Relaxed structures: Al0.9375Ga0.0625P0.75Sb0.25/GaAs0.125P0.875 on GaP(110)

Each layer is strained to the substrate's lattice, and an alloy is one quasirandom cell.

A superlattice of the two layers (Al30As4Ga34P52Sb8), relaxed in r2SCAN:
128
Lattice="7.6863 0 0 0 10.87 0 0 0 31.7979" pbc="T T T"
Al 3.84 5.308 0.877
Al 0.001 0.018 1.007
P 5.79 4.012 0.979
P 1.9 9.541 0.984
Al 3.835 10.864 1.023
P 1.897 4.011 1.07
Al 0.003 5.423 1.06
P 5.78 9.535 1.063
Al 5.774 2.588 2.862
P 0.025 1.291 2.996
P 3.807 1.306 2.981
P 0.036 6.812 3.006
Sb 3.825 6.818 2.962
Al 1.777 8.337 3.003
Al 1.895 2.709 3.057
Al 5.925 8.276 3.064
Al 3.847 10.785 4.896
Sb 5.83 4.016 5.019
Al 3.659 5.326 5.036
P 1.851 9.549 5.043
Al 7.684 0.111 5.057
P 1.785 4.005 5.065
Al 0.115 5.646 5.058
P 5.839 9.543 5.061
P 0.029 1.292 7.126
Sb 3.834 1.297 7.095
Ga 1.783 2.807 7.114
P 0.029 6.83 7.131
Sb 3.834 6.811 7.111
Al 1.795 8.342 7.115
Al 5.91 8.308 7.106
Al 5.936 2.737 7.25
Al 0.019 0.061 9.14
Al 3.842 5.229 9.14
P 1.848 4.024 9.153
P 5.856 4.044 9.18
Al 0.025 5.513 9.153
P 1.856 9.528 9.159
P 5.828 9.534 9.157
Al 3.823 10.764 9.263
Al 5.791 2.599 11.042
P 0.023 1.298 11.14
P 3.813 1.321 11.134
Al 1.88 2.708 11.147
P 0.03 6.804 11.147
Sb 3.834 6.812 11.176
Al 1.766 8.313 11.163
Al 5.939 8.279 11.168
Al 3.846 10.801 13.049
Al 7.684 0.129 13.205
P 1.786 3.99 13.169
Sb 5.834 3.995 13.22
Al 3.662 5.302 13.242
Al 0.116 5.629 13.191
P 1.851 9.564 13.182
P 5.84 9.558 13.163
Ga 1.794 2.827 15.244
P 0.037 6.839 15.243
Al 5.908 8.298 15.19
P 0.032 1.301 15.291
Sb 3.831 1.303 15.256
Sb 3.83 6.821 15.292
Al 1.801 8.354 15.251
Al 5.925 2.737 15.469
P 1.884 4.095 17.239
P 5.801 9.481 17.246
Ga 0.011 5.517 17.27
P 1.89 9.48 17.324
Ga 0.01 10.856 17.258
P 5.806 4.113 17.357
Ga 3.836 5.383 17.405
Ga 3.839 10.761 17.394
Ga 1.951 2.707 19.147
P 3.856 1.343 19.245
As 7.674 1.339 19.245
P 7.679 6.795 19.245
Ga 5.778 8.156 19.205
Ga 5.737 2.757 19.271
P 3.853 6.796 19.276
Ga 1.91 8.129 19.253
Ga 3.842 0.008 21.194
As 1.936 4.066 21.16
P 5.753 4.076 21.214
Ga 3.885 5.482 21.217
Ga 7.647 5.452 21.181
P 1.936 9.489 21.188
P 5.751 9.489 21.169
Ga 0.002 10.815 21.222
P 3.851 1.335 23.142
P 7.68 1.331 23.124
Ga 5.764 2.707 23.133
P 3.848 6.797 23.143
P 7.681 6.792 23.123
Ga 1.928 8.14 23.122
Ga 5.758 8.149 23.118
Ga 1.923 2.675 23.151
Ga 3.846 5.432 25.049
Ga 7.681 10.82 25.018
P 1.926 4.07 25.05
P 5.761 4.072 25.053
Ga 7.685 5.431 25.061
P 1.927 9.488 25.054
P 5.76 9.487 25.053
Ga 3.85 10.851 25.066
P 3.851 1.33 27
As 7.679 1.324 27.003
Ga 1.962 2.71 26.966
Ga 5.725 2.742 26.99
P 3.848 6.799 26.966
P 7.681 6.791 26.998
Ga 1.919 8.146 26.995
Ga 5.766 8.154 26.996
P 5.753 4.087 28.918
Ga 3.884 5.493 28.906
Ga 3.841 10.855 28.946
As 1.932 4.079 28.962
Ga 7.644 5.468 28.95
P 1.932 9.47 28.951
P 5.753 9.472 28.965
Ga 0.001 10.801 28.987
Ga 5.771 2.707 30.823
P 3.855 1.335 30.881
P 7.67 1.334 30.868
Ga 1.911 2.656 30.93
P 3.854 6.781 30.853
P 7.675 6.781 30.917
Ga 1.923 8.124 30.889
Ga 5.763 8.153 30.93
